Relaxed structures: Cmcm ScSi(010) on Pm-3m RbHgF3(110)

6 cells of ScSi(010) on 3 of RbHgF3(110), with [100] along [1-11]; the film is strained by +1.0% and −1.6% in the plane and +0.4% along its normal. The learned potential PET-MAD placed the film on the substrate, for up to three pairs of terminations. DFT then relaxed up to 6 Å on each side of the interface, with the rest of the substrate held and the rest of the film rigid, and the same atoms of each slab alone.

The interface (63 F, 21 Hg, 21 Rb, 36 Sc and 36 Si atoms), relaxed in r2SCAN+rVV10:
177
Lattice="4.5295 6.4057 0 -9.059 6.4057 0 0 0 50.4" pbc="T T F"
F -2.267 4.696 7.181
F 2.263 4.696 7.181
F -2.267 11.101 7.181
Hg -2.264 2.96 8.316
Hg -6.794 9.366 8.316
Hg -2.264 9.366 8.316
Rb -4.527 5.846 8.444
Rb 0.003 5.846 8.444
Rb -4.527 12.252 8.444
F 0.003 2.865 8.824
F -4.527 9.271 8.824
F 0.003 9.271 8.824
F -6.791 7.426 9.21
F -2.261 7.426 9.21
F 2.268 7.426 9.21
F -2.278 4.531 10.182
F 2.252 4.531 10.182
F -2.278 10.936 10.182
Hg -6.794 6.437 11.364
Hg -2.264 6.437 11.364
Hg 2.265 6.437 11.364
F 0.001 0.178 11.489
F -4.529 6.584 11.489
F 0.001 6.584 11.489
Rb -4.537 3.275 11.613
Rb -0.008 3.275 11.613
Rb -4.537 9.681 11.613
F -2.265 1.601 13.009
F -6.794 4.804 13.009
F -2.265 4.804 13.009
F 2.265 4.804 13.009
F -6.794 8.007 13.009
F -2.265 8.007 13.009
Rb 0 0 14.611
F -4.529 3.203 14.611
Hg -2.265 3.203 14.611
F 0 3.203 14.611
Hg 2.265 3.203 14.611
Rb -4.53 6.406 14.611
Rb 0 6.406 14.611
F -4.529 9.608 14.611
Hg -2.265 9.608 14.611
F -2.265 1.601 16.212
F -6.794 4.804 16.212
F -2.265 4.804 16.212
F 2.265 4.804 16.212
F -6.794 8.007 16.212
F -2.265 8.007 16.212
F 0 0 17.814
Rb -4.529 3.203 17.814
Rb 0 3.203 17.814
Hg -6.794 6.406 17.814
F -4.53 6.406 17.814
Hg -2.265 6.406 17.814
F 0 6.406 17.814
Hg 2.265 6.406 17.814
Rb -4.529 9.608 17.814
F -2.265 1.601 19.415
F -6.794 4.804 19.415
F -2.265 4.804 19.415
F 2.265 4.804 19.415
F -6.794 8.007 19.415
F -2.265 8.007 19.415
Rb 0 0 21.017
F -4.529 3.203 21.017
Hg -2.265 3.203 21.017
F 0 3.203 21.017
Hg 2.265 3.203 21.017
Rb -4.53 6.406 21.017
Rb 0 6.406 21.017
F -4.529 9.608 21.017
Hg -2.265 9.608 21.017
F -2.265 1.601 22.618
F -6.794 4.804 22.618
F -2.265 4.804 22.618
F 2.265 4.804 22.618
F -6.794 8.007 22.618
F -2.265 8.007 22.618
F -0.013 6.617 23.947
Rb -0.044 9.595 23.922
F -4.536 6.11 24.048
F -9.023 6.429 23.98
Rb -4.497 9.62 24.041
Rb -0.017 3.248 24.068
Hg -2.271 6.398 24.228
Hg 2.265 6.436 24.2
Hg -6.771 6.406 24.274
F -2.477 8.062 25.748
F -2.107 1.698 25.808
F 2.165 4.883 25.781
F -1.995 4.827 25.88
F -6.612 7.983 25.93
F -2.397 11.226 25.956
Rb -0.018 6.707 26.748
Rb 4.442 6.362 26.759
Rb -4.355 6.2 26.886
Hg -2.296 3.162 27.847
Hg -3.151 9.63 27.838
Hg -6.655 9.56 27.854
F -1.965 6.937 28.742
F -5.014 4.508 29.11
F 0.319 5.498 29.102
F -7.856 6.578 29.12
F 3.027 6.209 29.21
F -5.215 7.191 29.255
Sc 1.812 4.735 30.285
Sc -6.341 5.675 30.272
Sc -0.286 0.977 30.439
Sc -1.09 6.47 30.4
Sc -4.244 8.6 30.423
Sc -3.627 3.542 30.452
Si -0.806 3.813 31.334
Si 1.418 7.275 31.385
Si -6.877 8.329 31.41
Si -1.596 9.208 31.366
Si -4.489 11.247 31.378
Si -3.71 6.04 31.462
Si 2.986 6.041 32.814
Si -2.275 4.934 32.938
Si -5.33 7.132 32.872
Si -0.069 8.194 32.947
Si 0.692 2.839 32.96
Si -3.058 10.276 32.96
Sc 0.35 5.518 33.439
Sc -7.955 6.558 33.45
Sc -1.935 2.29 33.468
Sc -4.954 4.452 33.458
Sc -2.68 7.621 33.486
Sc -5.713 9.791 33.482
Sc 0.712 2.836 35.662
Sc -2.308 4.971 35.662
Sc 2.976 6.038 35.662
Sc -5.328 7.106 35.662
Sc -0.043 8.174 35.662
Sc -3.063 10.309 35.662
Si -1.93 2.302 36.256
Si -4.95 4.438 36.256
Si 0.335 5.505 36.256
Si -7.969 6.573 36.256
Si -2.685 7.64 36.256
Si -5.705 9.776 36.256
Si -0.421 1.235 37.847
Si -3.441 3.37 37.847
Si 1.843 4.438 37.847
Si -6.461 5.506 37.847
Si -1.176 6.573 37.847
Si -4.196 8.708 37.847
Sc -0.799 3.903 38.439
Sc -3.819 6.038 38.439
Sc 1.466 7.106 38.439
Sc -6.839 8.174 38.439
Sc -1.554 9.241 38.439
Sc -4.574 11.377 38.439
Sc -0.423 1.236 40.584
Sc -3.443 3.371 40.584
Sc 1.841 4.439 40.584
Sc -6.463 5.506 40.584
Sc -1.178 6.574 40.584
Sc -4.198 8.709 40.584
Si -0.801 3.905 41.195
Si -3.821 6.04 41.195
Si 1.464 7.108 41.195
Si -6.841 8.175 41.195
Si -1.556 9.243 41.195
Si -4.576 11.378 41.195
Si 0.71 2.841 42.776
Si -2.31 4.976 42.776
Si 2.974 6.043 42.776
Si -5.33 7.111 42.776
Si -0.045 8.179 42.776
Si -3.065 10.314 42.776
Sc -1.934 2.307 43.249
Sc -4.953 4.442 43.249
Sc 0.331 5.51 43.249
Sc -7.973 6.577 43.249
Sc -2.689 7.645 43.249
Sc -5.708 9.78 43.249

The strained slab of Cmcm ScSi(010) alone (36 Sc and 36 Si atoms), relaxed in r2SCAN+rVV10:
72
Lattice="4.5295 6.4057 0 -9.059 6.4057 0 0 0 25.6" pbc="T T F"
Sc -0.406 1.221 6.587
Sc -3.425 3.356 6.587
Sc 1.859 4.423 6.587
Sc -6.445 5.491 6.587
Sc -1.161 6.559 6.587
Sc -4.18 8.694 6.587
Si -0.783 3.89 7.006
Si -3.803 6.025 7.006
Si 1.482 7.093 7.006
Si -6.823 8.16 7.006
Si -1.538 9.228 7.006
Si -4.558 11.363 7.006
Si 0.727 2.822 8.648
Si -2.293 4.957 8.648
Si 2.991 6.025 8.648
Si -5.313 7.093 8.648
Si -0.028 8.16 8.648
Si -3.048 10.295 8.648
Sc -1.916 2.288 9.222
Sc -4.935 4.423 9.222
Sc 0.349 5.491 9.222
Sc -7.955 6.559 9.222
Sc -2.67 7.626 9.222
Sc -5.69 9.762 9.222
Sc 0.727 2.821 11.412
Sc -2.293 4.957 11.412
Sc 2.991 6.024 11.412
Sc -5.313 7.092 11.412
Sc -0.028 8.159 11.412
Sc -3.048 10.295 11.412
Si -1.915 2.288 12.006
Si -4.935 4.423 12.006
Si 0.35 5.491 12.006
Si -7.955 6.559 12.006
Si -2.67 7.626 12.006
Si -5.69 9.761 12.006
Si -0.407 1.221 13.596
Si -3.426 3.356 13.596
Si 1.858 4.424 13.596
Si -6.446 5.491 13.596
Si -1.162 6.559 13.596
Si -4.181 8.694 13.596
Sc -0.784 3.889 14.188
Sc -3.804 6.024 14.188
Sc 1.48 7.092 14.188
Sc -6.824 8.159 14.188
Sc -1.539 9.227 14.188
Sc -4.559 11.362 14.188
Sc -0.409 1.221 16.333
Sc -3.428 3.357 16.333
Sc 1.856 4.424 16.333
Sc -6.448 5.492 16.333
Sc -1.164 6.559 16.333
Sc -4.183 8.695 16.333
Si -0.786 3.891 16.944
Si -3.806 6.026 16.944
Si 1.478 7.093 16.944
Si -6.826 8.161 16.944
Si -1.541 9.229 16.944
Si -4.561 11.364 16.944
Si 0.724 2.826 18.526
Si -2.295 4.962 18.526
Si 2.989 6.029 18.526
Si -5.315 7.097 18.526
Si -0.03 8.164 18.526
Si -3.05 10.3 18.526
Sc -1.919 2.293 18.999
Sc -4.939 4.428 18.999
Sc 0.346 5.495 18.999
Sc -7.958 6.563 18.999
Sc -2.674 7.631 18.999
Sc -5.694 9.766 18.999
